Relaxed structures from a DFT study of these cases:
- tetrakis(dimethylamido)titanium adsorbed on a full inhibitor layer of (dimethylamino)trimethylsilane (bound by SiMe3(NMe2) → SiC5H14N* + ½ H2; 1.9 per nm²) on bare Ru(0001)
- the reaction Ti(NMe2)4 → Ti(NMe2)3* + NMe2* (Ti(NMe2)4 = tetrakis(dimethylamido)titanium) at a full inhibitor layer of (dimethylamino)trimethylsilane (bound by SiMe3(NMe2) → SiC5H14N* + ½ H2; 1.9 per nm²) on bare Ru(0001)
- the reaction Ti(NMe2)4 → C8H23N4Ti* + H* (by C-H scission; Ti(NMe2)4 = tetrakis(dimethylamido)titanium) at a full inhibitor layer of (dimethylamino)trimethylsilane (bound by SiMe3(NMe2) → SiC5H14N* + ½ H2; 1.9 per nm²) on bare Ru(0001)
- the reaction [C5H14NSi]* + Ti(NMe2)4 → NMe2* + [C5H14NSi]Ti(NMe2)3* (Ti(NMe2)4 = tetrakis(dimethylamido)titanium) at a full inhibitor layer of (dimethylamino)trimethylsilane (bound by SiMe3(NMe2) → SiC5H14N* + ½ H2; 1.9 per nm²) on bare Ru(0001)
- tetrakis(dimethylamido)titanium adsorbed on a full inhibitor layer of (dimethylamino)trimethylsilane (bound by SiMe3(NMe2) → SiC5H14N* + ½ H2; 1.9 per nm²), less one molecule per cell, on bare Ru(0001)
- the reaction Ti(NMe2)4 → C8H23N4Ti* + H* (by C-H scission; Ti(NMe2)4 = tetrakis(dimethylamido)titanium) at a full inhibitor layer of (dimethylamino)trimethylsilane (bound by SiMe3(NMe2) → SiC5H14N* + ½ H2; 1.9 per nm²), less one molecule per cell, on bare Ru(0001)

They can include metastable forms and reference structures, such as a clean host or a free molecule. Learned potentials proposed many of the starting structures, and made any amorphous part.

A slab (C23H66N7Ru100Si3Ti), relaxed in r2SCAN+rVV10 with the first 50 atoms held:
200
Lattice="13.485 0 0 -6.7425 11.6784 0 0 0 30" pbc="T T F"
Ru 0 1.557 6
Ru 2.697 1.557 6
Ru 5.394 1.557 6
Ru 8.091 1.557 6
Ru 10.788 1.557 6
Ru -1.349 3.893 6
Ru 1.348 3.893 6
Ru 4.045 3.893 6
Ru 6.742 3.893 6
Ru 9.439 3.893 6
Ru -2.697 6.229 6
Ru 0 6.229 6
Ru 2.697 6.229 6
Ru 5.394 6.229 6
Ru 8.091 6.229 6
Ru -4.046 8.564 6
Ru -1.349 8.564 6
Ru 1.348 8.564 6
Ru 4.045 8.564 6
Ru 6.742 8.564 6
Ru -5.394 10.9 6
Ru -2.697 10.9 6
Ru 0 10.9 6
Ru 2.697 10.9 6
Ru 5.394 10.9 6
Ru 1.348 0.779 8.126
Ru 4.045 0.779 8.126
Ru 6.742 0.779 8.126
Ru 9.439 0.779 8.126
Ru 12.136 0.779 8.126
Ru 0 3.114 8.126
Ru 2.697 3.114 8.126
Ru 5.394 3.114 8.126
Ru 8.091 3.114 8.126
Ru 10.788 3.114 8.126
Ru -1.349 5.45 8.126
Ru 1.348 5.45 8.126
Ru 4.045 5.45 8.126
Ru 6.742 5.45 8.126
Ru 9.439 5.45 8.126
Ru -2.697 7.786 8.126
Ru 0 7.786 8.126
Ru 2.697 7.786 8.126
Ru 5.394 7.786 8.126
Ru 8.091 7.786 8.126
Ru -4.046 10.121 8.126
Ru -1.349 10.121 8.126
Ru 1.348 10.121 8.126
Ru 4.045 10.121 8.126
Ru 6.742 10.121 8.126
Ru 2.687 1.575 10.25
Ru 5.397 1.566 10.244
Ru 8.096 1.554 10.249
Ru 10.79 1.561 10.243
Ru -1.35 3.898 10.241
Ru 4.041 3.899 10.223
Ru 6.738 3.892 10.24
Ru -1.352 8.564 10.235
Ru 4.045 8.56 10.242
Ru 6.743 8.574 10.238
Ru 2.693 10.898 10.233
Ru -0.001 1.57 10.257
Ru 1.342 3.896 10.257
Ru 9.435 3.898 10.259
Ru -2.695 6.226 10.255
Ru 0.003 6.227 10.259
Ru 2.7 6.225 10.255
Ru 5.403 6.223 10.251
Ru 8.071 6.238 10.263
Ru -4.066 8.578 10.266
Ru 1.346 8.568 10.253
Ru -5.381 10.899 10.267
Ru -2.701 10.873 10.268
Ru 0.014 10.881 10.257
Ru 5.402 10.902 10.26
Ru 1.37 0.808 12.311
Ru 4.046 0.781 12.257
Ru 6.738 0.765 12.303
Ru 9.479 0.799 12.274
Ru 12.122 0.77 12.277
Ru 5.361 3.098 12.259
Ru 8.1 3.079 12.29
Ru 10.752 3.106 12.269
Ru 4.023 5.447 12.274
Ru -1.347 5.485 12.286
Ru 1.364 5.479 12.295
Ru 9.44 5.478 12.31
Ru 2.714 7.748 12.282
Ru -2.668 7.814 12.276
Ru -0.002 7.769 12.298
Ru 5.38 7.764 12.304
Ru 4.084 10.122 12.281
Ru 6.754 10.124 12.323
Ru -1.299 10.159 12.347
Ru 2.673 3.098 12.36
Ru -0.08 3.159 12.379
Ru 6.713 5.368 12.385
Ru 8.107 7.73 12.365
Ru -4.054 10.091 12.438
Ru 1.443 10.103 12.384
H 5.38 9.373 13.351
H 6.599 0.485 14.218
C 2.265 2.143 14.248
C 8.806 6.878 14.224
C -0.865 11.268 14.155
H 1.617 1.204 14.263
H 9.401 5.897 14.252
H 7.313 2.894 14.414
H 0.041 7.662 14.537
H 7.001 10.431 14.592
H -1.768 11.665 14.63
H 3.2 1.809 14.719
H 11.334 2.054 14.702
N -0.398 3.221 14.69
H 5.079 3.605 14.723
N 6.734 4.918 14.651
H 1.794 5.658 14.678
H 5.154 7.453 14.748
H -3.985 7.594 14.682
C -3.826 10.197 14.701
N 1.758 10.166 14.687
H -3.607 11.274 14.725
H 3.427 11.454 14.711
H 8.612 0.612 14.836
H 12.832 1.112 14.764
H 8.657 4.011 14.801
H -2.198 4.314 14.765
H -0.734 5.32 14.768
H 4.663 5.322 14.807
H 2.226 8.091 14.781
H 3.609 9.189 14.912
H -2.9 9.645 14.886
C 7.61 3.787 15.004
C -1.141 2.022 15.128
C -1.174 4.391 15.148
C 5.389 4.577 15.138
C 2.567 9.042 15.202
C 2.424 11.401 15.153
Si 7.369 6.465 15.339
H -1.462 8.111 15.342
Si 0.054 10.082 15.259
Si 1.281 3.259 15.358
C -0.385 8.273 15.351
C 1.816 5.032 15.581
C 5.884 7.563 15.56
H 6.165 8.61 15.6
C -6.014 10.61 15.588
H 0.898 0.015 15.65
N -4.792 9.867 15.711
H 2.845 5.044 15.949
H 7.501 3.514 16.063
H 12.262 1.972 16.223
H -1.216 4.442 16.247
H 5.37 4.502 16.238
H 2.52 11.408 16.247
H 1.191 5.506 16.345
H 0.017 7.864 16.285
H 2.517 8.985 16.3
H 4.208 0.307 16.397
H 6.743 10.334 16.352
H 5.384 7.301 16.5
H -3.04 6.938 16.594
C 1.137 2.664 17.148
H 8.734 5.342 17.148
C 7.89 6.03 17.092
C 0.059 10.653 17.051
H 6.98 0.045 17.161
H 3.493 1.685 17.239
H 1.136 1.579 17.272
C 3.993 0.72 17.384
H -1.494 6.91 17.458
H -0.905 10.42 17.509
H 0.226 3.061 17.607
H 7.047 5.582 17.628
H 8.159 6.941 17.629
C -2.57 7.101 17.566
Ti -4.145 9.746 17.557
H 0.824 10.118 17.624
H 1.971 3.063 17.73
H 4.955 0.923 17.877
N -2.819 8.435 18.059
N -3.55 11.482 18.164
H -2.962 6.343 18.262
H 7.001 11.217 18.326
H 5.874 9.883 18.649
N 7.933 9.389 18.806
C 6.838 10.329 18.941
H -0.999 8.545 19.132
C -2.083 8.651 19.291
C 3.025 0.297 19.515
H 2.527 1.278 19.525
H 8.689 7.659 19.713
H 6.922 7.78 19.73
H -2.266 9.649 19.69
C 7.857 8.355 19.812
H 3.999 0.429 20.012
H 6.739 10.668 19.983
H -2.369 7.917 20.06
H -4.311 11.283 20.112
H 7.883 8.783 20.826

A slab (C15H42N3Ru100Si3), relaxed in r2SCAN+rVV10 with the first 50 atoms held:
163
Lattice="13.485 0 0 -6.7425 11.6784 0 0 0 25" pbc="T T F"
Ru 0 1.557 6
Ru 2.697 1.557 6
Ru 5.394 1.557 6
Ru 8.091 1.557 6
Ru 10.788 1.557 6
Ru -1.349 3.893 6
Ru 1.348 3.893 6
Ru 4.045 3.893 6
Ru 6.742 3.893 6
Ru 9.439 3.893 6
Ru -2.697 6.229 6
Ru 0 6.229 6
Ru 2.697 6.229 6
Ru 5.394 6.229 6
Ru 8.091 6.229 6
Ru -4.046 8.564 6
Ru -1.349 8.564 6
Ru 1.348 8.564 6
Ru 4.045 8.564 6
Ru 6.742 8.564 6
Ru -5.394 10.9 6
Ru -2.697 10.9 6
Ru 0 10.9 6
Ru 2.697 10.9 6
Ru 5.394 10.9 6
Ru 1.348 0.779 8.126
Ru 4.045 0.779 8.126
Ru 6.742 0.779 8.126
Ru 9.439 0.779 8.126
Ru 12.136 0.779 8.126
Ru 0 3.114 8.126
Ru 2.697 3.114 8.126
Ru 5.394 3.114 8.126
Ru 8.091 3.114 8.126
Ru 10.788 3.114 8.126
Ru -1.349 5.45 8.126
Ru 1.348 5.45 8.126
Ru 4.045 5.45 8.126
Ru 6.742 5.45 8.126
Ru 9.439 5.45 8.126
Ru -2.697 7.786 8.126
Ru 0 7.786 8.126
Ru 2.697 7.786 8.126
Ru 5.394 7.786 8.126
Ru 8.091 7.786 8.126
Ru -4.046 10.121 8.126
Ru -1.349 10.121 8.126
Ru 1.348 10.121 8.126
Ru 4.045 10.121 8.126
Ru 6.742 10.121 8.126
Ru 5.398 1.575 10.242
Ru -1.349 3.892 10.247
Ru 4.045 3.896 10.236
Ru 9.433 3.89 10.245
Ru -2.69 6.225 10.249
Ru 8.077 6.229 10.245
Ru -4.054 8.574 10.249
Ru -1.341 8.563 10.236
Ru 4.043 8.567 10.244
Ru 6.735 8.57 10.228
Ru 0 1.563 10.263
Ru 2.688 1.58 10.25
Ru 8.094 1.56 10.251
Ru 10.791 1.556 10.255
Ru 1.343 3.892 10.263
Ru 6.739 3.904 10.256
Ru 0.003 6.23 10.255
Ru 2.701 6.226 10.256
Ru 5.403 6.231 10.261
Ru 1.343 8.569 10.26
Ru -5.398 10.901 10.253
Ru -2.694 10.883 10.257
Ru 0.01 10.885 10.255
Ru 2.687 10.893 10.254
Ru 5.395 10.902 10.256
Ru 12.12 0.743 12.293
Ru 1.383 0.774 12.332
Ru 4.048 0.768 12.273
Ru 6.729 0.793 12.306
Ru 9.46 0.804 12.289
Ru 5.393 3.131 12.282
Ru 8.094 3.092 12.295
Ru 10.743 3.106 12.279
Ru 4.037 5.439 12.287
Ru -1.322 5.472 12.286
Ru 1.358 5.481 12.299
Ru 9.463 5.463 12.291
Ru -2.701 7.806 12.302
Ru -0.003 7.76 12.293
Ru 2.717 7.765 12.29
Ru 5.38 7.81 12.286
Ru 8.134 7.772 12.329
Ru -4.071 10.124 12.297
Ru 4.08 10.111 12.288
Ru 6.744 10.115 12.298
Ru -1.335 10.167 12.345
Ru -0.072 3.138 12.391
Ru 2.68 3.097 12.37
Ru 6.713 5.446 12.411
Ru 1.391 10.085 12.409
C 9.228 6.954 14.022
C -1.089 11.429 14.094
H 6.387 0.644 14.191
C 2.331 2.022 14.205
H 9.568 5.851 14.158
H 1.697 1.066 14.265
H -3.397 7.519 14.449
H 4.73 0.155 14.548
H 3.276 1.709 14.671
H 11.466 1.836 14.675
N -0.321 3.092 14.721
N 6.785 5.488 14.749
N 1.454 10.073 14.739
H -0.691 5.179 14.849
H 1.872 5.516 14.768
H 3.347 11.005 14.8
H 8.724 0.454 14.866
H -0.48 0.971 14.853
H 6.673 3.386 14.854
H 8.322 4.02 14.888
H -2.138 4.152 14.854
H 4.812 4.791 14.912
H 4.955 6.551 14.947
H -0.975 7.932 14.9
H 1.416 7.959 14.932
H 6.087 8.649 14.858
H 3.033 8.679 14.88
C -1.031 1.868 15.154
C -1.109 4.238 15.22
C 7.303 4.193 15.245
C 2.343 11.158 15.214
C 5.417 5.624 15.288
Si 7.838 6.88 15.266
C 2.013 8.807 15.265
Si -0.251 10.306 15.317
Si 1.37 3.108 15.357
C 6.838 8.414 15.617
H 7.527 9.266 15.638
C 1.899 4.871 15.655
C -1.055 8.668 15.706
H -2.121 8.854 15.872
H 2.929 4.871 16.019
H 12.314 1.854 16.243
H 7.289 4.155 16.343
H -1.13 4.259 16.321
H 2.409 11.166 16.31
H 1.276 5.32 16.435
H 5.419 5.593 16.389
H 2.054 8.821 16.365
H -0.639 8.245 16.627
H 6.355 8.34 16.597
H 9.299 5.579 16.85
H 6.948 0.544 16.882
C 8.611 6.424 16.923
C -0.177 11.204 16.971
H 1.131 1.26 17.05
C 1.365 2.327 17.072
H 9.186 7.284 17.279
H -1.192 11.267 17.374
H 2.364 2.435 17.504
H 7.867 6.194 17.69
H 0.43 10.675 17.712
H 0.665 2.815 17.757

A slab (C15H42N3Ru100Si3), relaxed in r2SCAN+rVV10 with the first 50 atoms held:
163
Lattice="13.485 0 0 -6.7425 11.6784 0 0 0 25" pbc="T T F"
Ru 0 1.557 6
Ru 2.697 1.557 6
Ru 5.394 1.557 6
Ru 8.091 1.557 6
Ru 10.788 1.557 6
Ru -1.349 3.893 6
Ru 1.348 3.893 6
Ru 4.045 3.893 6
Ru 6.742 3.893 6
Ru 9.439 3.893 6
Ru -2.697 6.229 6
Ru 0 6.229 6
Ru 2.697 6.229 6
Ru 5.394 6.229 6
Ru 8.091 6.229 6
Ru -4.046 8.564 6
Ru -1.349 8.564 6
Ru 1.348 8.564 6
Ru 4.045 8.564 6
Ru 6.742 8.564 6
Ru -5.394 10.9 6
Ru -2.697 10.9 6
Ru 0 10.9 6
Ru 2.697 10.9 6
Ru 5.394 10.9 6
Ru 1.348 0.779 8.126
Ru 4.045 0.779 8.126
Ru 6.742 0.779 8.126
Ru 9.439 0.779 8.126
Ru 12.136 0.779 8.126
Ru 0 3.114 8.126
Ru 2.697 3.114 8.126
Ru 5.394 3.114 8.126
Ru 8.091 3.114 8.126
Ru 10.788 3.114 8.126
Ru -1.349 5.45 8.126
Ru 1.348 5.45 8.126
Ru 4.045 5.45 8.126
Ru 6.742 5.45 8.126
Ru 9.439 5.45 8.126
Ru -2.697 7.786 8.126
Ru 0 7.786 8.126
Ru 2.697 7.786 8.126
Ru 5.394 7.786 8.126
Ru 8.091 7.786 8.126
Ru -4.046 10.121 8.126
Ru -1.349 10.121 8.126
Ru 1.348 10.121 8.126
Ru 4.045 10.121 8.126
Ru 6.742 10.121 8.126
Ru 8.089 1.55 10.25
Ru -1.354 3.895 10.242
Ru 4.046 3.902 10.228
Ru 6.742 3.889 10.246
Ru 9.431 3.903 10.233
Ru -4.044 8.563 10.245
Ru 1.343 8.572 10.246
Ru 4.054 8.562 10.24
Ru -0.007 10.903 10.23
Ru 2.693 10.903 10.249
Ru 0.004 1.552 10.252
Ru 2.692 1.557 10.253
Ru 5.397 1.553 10.252
Ru 10.781 1.555 10.254
Ru 1.353 3.89 10.269
Ru -2.705 6.222 10.259
Ru 0.011 6.228 10.253
Ru 2.701 6.22 10.256
Ru 5.393 6.228 10.253
Ru 8.108 6.228 10.259
Ru -1.351 8.569 10.251
Ru 6.746 8.566 10.264
Ru -5.392 10.899 10.264
Ru -2.697 10.898 10.255
Ru 5.406 10.898 10.267
Ru 4.046 0.731 12.298
Ru 1.368 0.755 12.307
Ru 6.745 0.758 12.297
Ru 9.416 0.79 12.295
Ru 12.138 0.764 12.307
Ru -0.031 3.119 12.327
Ru 2.709 3.115 12.335
Ru 5.401 3.103 12.318
Ru 8.092 3.068 12.285
Ru 10.822 3.083 12.31
Ru -1.309 5.502 12.293
Ru 1.323 5.471 12.298
Ru 6.755 5.476 12.277
Ru -2.683 7.806 12.292
Ru -0.029 7.774 12.296
Ru 2.688 7.784 12.315
Ru 5.434 7.758 12.3
Ru 8.083 7.797 12.306
Ru -4.04 10.125 12.313
Ru -1.351 10.12 12.3
Ru 4.04 10.114 12.323
Ru 6.774 10.108 12.311
Ru 4.062 5.426 12.366
Ru 9.455 5.406 12.391
Ru 1.394 10.094 12.351
C 4.103 4.008 13.976
C 2.585 9.411 13.998
C -1.604 2.811 14.132
H 3.192 3.327 14.203
H 5.014 3.305 14.171
H 2.694 8.288 14.229
H 3.646 9.823 14.206
H -0.525 3.142 14.292
H 8.287 3.209 14.52
H 11.807 1.811 14.595
H 7.354 4.739 14.621
N 9.458 4.995 14.643
H -1.031 6.112 14.785
C 8.25 4.217 14.976
H 8.401 6.775 15.035
H 4.542 7.31 14.978
H 7.184 0.277 15.084
H -3.33 6.956 15.077
H 8.898 0.659 15.17
Si 10.985 4.101 15.192
H -0.48 9.05 15.186
H 1.834 5.731 15.333
C 9.333 6.295 15.348
H 6.076 6.571 15.421
C 8.103 0.071 15.643
Si 4.164 4.96 15.625
C -1.275 5.438 15.618
Si 1.768 9.922 15.641
C 5.017 6.62 15.681
H -0.342 4.966 15.927
H 0.522 7.796 15.917
H 4.063 2.182 15.997
C 0.274 8.86 15.956
H 4.285 10.987 16.007
H 8.143 4.07 16.058
C 2.373 5.183 16.114
H 1.88 4.214 16.239
H -1.633 6.06 16.442
H 9.311 6.153 16.439
H 9.851 2.346 16.576
H 7.977 0.426 16.672
N 5.056 3.913 16.682
H 4.923 7.058 16.68
C 4.656 2.527 16.847
C 10.499 3.204 16.767
H 5.538 1.878 16.914
H -0.175 9.069 16.931
N 2.944 9.613 16.874
C 4.145 10.422 16.933
H 2.279 5.739 17.051
H 5.039 9.799 17.068
H 11.415 2.825 17.229
H 10.002 3.85 17.495
H 6.24 5.38 17.607
H 4.058 2.372 17.758
C 5.855 4.378 17.795
H 4.113 11.146 17.763
H 6.716 3.712 17.947
H 1.843 8.217 17.98
C 2.726 8.846 18.077
H 3.583 8.19 18.286
H 5.295 4.398 18.743
H 2.592 9.489 18.961

A slab (C23H66N7Ru100Si3Ti), relaxed in r2SCAN+rVV10 with the first 50 atoms held:
200
Lattice="13.485 0 0 -6.7425 11.6784 0 0 0 30" pbc="T T F"
Ru 0 1.557 6
Ru 2.697 1.557 6
Ru 5.394 1.557 6
Ru 8.091 1.557 6
Ru 10.788 1.557 6
Ru -1.349 3.893 6
Ru 1.348 3.893 6
Ru 4.045 3.893 6
Ru 6.742 3.893 6
Ru 9.439 3.893 6
Ru -2.697 6.229 6
Ru 0 6.229 6
Ru 2.697 6.229 6
Ru 5.394 6.229 6
Ru 8.091 6.229 6
Ru -4.046 8.564 6
Ru -1.349 8.564 6
Ru 1.348 8.564 6
Ru 4.045 8.564 6
Ru 6.742 8.564 6
Ru -5.394 10.9 6
Ru -2.697 10.9 6
Ru 0 10.9 6
Ru 2.697 10.9 6
Ru 5.394 10.9 6
Ru 1.348 0.779 8.126
Ru 4.045 0.779 8.126
Ru 6.742 0.779 8.126
Ru 9.439 0.779 8.126
Ru 12.136 0.779 8.126
Ru 0 3.114 8.126
Ru 2.697 3.114 8.126
Ru 5.394 3.114 8.126
Ru 8.091 3.114 8.126
Ru 10.788 3.114 8.126
Ru -1.349 5.45 8.126
Ru 1.348 5.45 8.126
Ru 4.045 5.45 8.126
Ru 6.742 5.45 8.126
Ru 9.439 5.45 8.126
Ru -2.697 7.786 8.126
Ru 0 7.786 8.126
Ru 2.697 7.786 8.126
Ru 5.394 7.786 8.126
Ru 8.091 7.786 8.126
Ru -4.046 10.121 8.126
Ru -1.349 10.121 8.126
Ru 1.348 10.121 8.126
Ru 4.045 10.121 8.126
Ru 6.742 10.121 8.126
Ru -0.006 1.553 10.242
Ru 2.706 1.558 10.23
Ru 5.404 1.563 10.233
Ru 8.095 1.553 10.246
Ru -1.354 3.898 10.24
Ru 1.354 3.9 10.239
Ru 4.046 3.891 10.243
Ru 9.437 3.896 10.23
Ru -2.702 6.223 10.241
Ru 0.008 6.226 10.245
Ru 2.686 6.22 10.237
Ru 1.348 8.569 10.245
Ru 4.053 8.562 10.24
Ru -2.697 10.894 10.215
Ru -0.006 10.902 10.222
Ru 10.78 1.567 10.255
Ru 6.746 3.891 10.259
Ru 5.377 6.22 10.253
Ru 8.087 6.233 10.27
Ru -4.062 8.583 10.277
Ru -1.352 8.58 10.262
Ru 6.765 8.57 10.287
Ru -5.389 10.866 10.281
Ru 2.689 10.906 10.257
Ru 5.411 10.893 10.29
Ru 1.351 0.802 12.26
Ru 4.027 0.759 12.294
Ru 6.771 0.777 12.277
Ru 9.399 0.795 12.295
Ru 12.114 0.795 12.294
Ru 0.002 3.124 12.3
Ru 2.698 3.123 12.27
Ru 5.401 3.051 12.281
Ru 8.103 3.09 12.301
Ru 1.358 5.441 12.293
Ru 6.709 5.425 12.309
Ru 9.466 5.39 12.273
Ru -1.322 5.488 12.281
Ru -2.646 7.784 12.287
Ru -0.016 7.762 12.292
Ru 2.698 7.788 12.301
Ru 5.41 7.764 12.28
Ru -1.29 10.103 12.283
Ru 4.019 10.139 12.301
Ru 10.85 3.127 12.361
Ru 4.056 5.384 12.35
Ru 1.384 10.078 12.369
Ru 8.135 7.71 12.468
Ru 6.722 10.098 12.461
Ru -3.992 10.188 12.569
C 2.525 9.368 14.045
C -1.436 2.606 14.07
N -3.306 11.578 14.121
H -0.295 2.842 14.154
H 2.853 8.261 14.176
H 3.474 9.963 14.244
H 1.629 1.048 14.314
H 12.007 1.51 14.29
H 6.033 4.958 14.308
C 4.979 5.341 14.266
H -3.381 5.865 14.435
H -2.772 7.574 14.372
H 5.029 6.412 14.512
H 5.838 8.054 14.534
N 8.58 7.333 14.576
H -1.501 10.546 14.577
H 8.439 3.03 14.746
Ti -5.008 9.341 14.658
N 6.574 10.012 14.693
H -1.197 5.678 14.827
C -3.539 6.896 14.81
H -0.544 8.508 14.836
C 2.531 0.757 14.888
H 5.21 0.59 15.005
H 9.6 1.733 14.965
C -2.132 11.356 14.971
H -0.002 0.393 15.105
H 7.416 0.04 15.179
H 3.046 1.689 15.154
H 1.881 4.036 15.176
H 0.574 7.226 15.245
C 5.78 8.902 15.224
H 5.098 11.421 15.171
H 6.42 2.993 15.292
H 8.011 5.433 15.273
H 2.031 5.78 15.291
H 4.731 9.17 15.34
H 6.737 6.644 15.379
C 6.152 11.213 15.401
C 9.092 2.543 15.503
C 7.796 6.49 15.48
C 0.199 8.195 15.578
Si -1.785 3.423 15.732
Si 1.566 9.443 15.675
H 2.191 0.25 15.805
Si 4.164 4.733 15.835
C 2.315 4.842 15.777
C -1.083 5.14 15.776
H -3.322 6.861 15.883
H -0.017 5.098 15.981
H -2.439 11.095 15.987
N 10.018 3.465 16.104
C 0.941 11.152 16.074
H 6.133 8.57 16.211
H -2.311 8.897 16.212
H 8.445 2.093 16.258
C 5.99 2.794 16.276
N 4.574 3.092 16.27
H 6.156 1.734 16.492
H 8.089 6.706 16.518
H -0.304 8.052 16.537
N -4.318 9.462 16.522
H 6.232 11.093 16.488
H 8.436 0.043 16.62
H -1.544 5.745 16.561
H 0.06 11.073 16.72
H 0.177 2.307 16.831
H 1.879 4.821 16.78
H 3.796 10.66 16.865
H 6.554 3.368 17.033
H 4.472 6.91 17.01
N 2.591 8.939 17.01
C -3.014 9.08 17.019
C -0.88 2.455 17.075
H 12.156 1.473 17.246
C 4.744 5.872 17.225
H 8.618 4.498 17.298
C 3.917 2.549 17.448
H 2.844 2.75 17.422
C 9.586 3.992 17.383
H 5.826 5.828 17.378
H 7.275 9.868 17.38
H 4.05 1.46 17.481
H 1.586 7.173 17.564
H -3.071 8.168 17.639
C 3.474 9.925 17.605
C -5.172 9.708 17.665
H -2.58 9.861 17.668
H 10.303 4.725 17.759
H -0.92 3.001 18.023
C 2.09 8.024 18.021
H 4.375 9.446 18.01
H 9.479 3.205 18.146
H 4.267 5.596 18.171
H -4.845 10.595 18.234
H 4.318 2.956 18.391
H 8.328 8.858 18.367
H 2.994 10.476 18.43
H 2.923 7.634 18.615
H 1.388 8.507 18.722
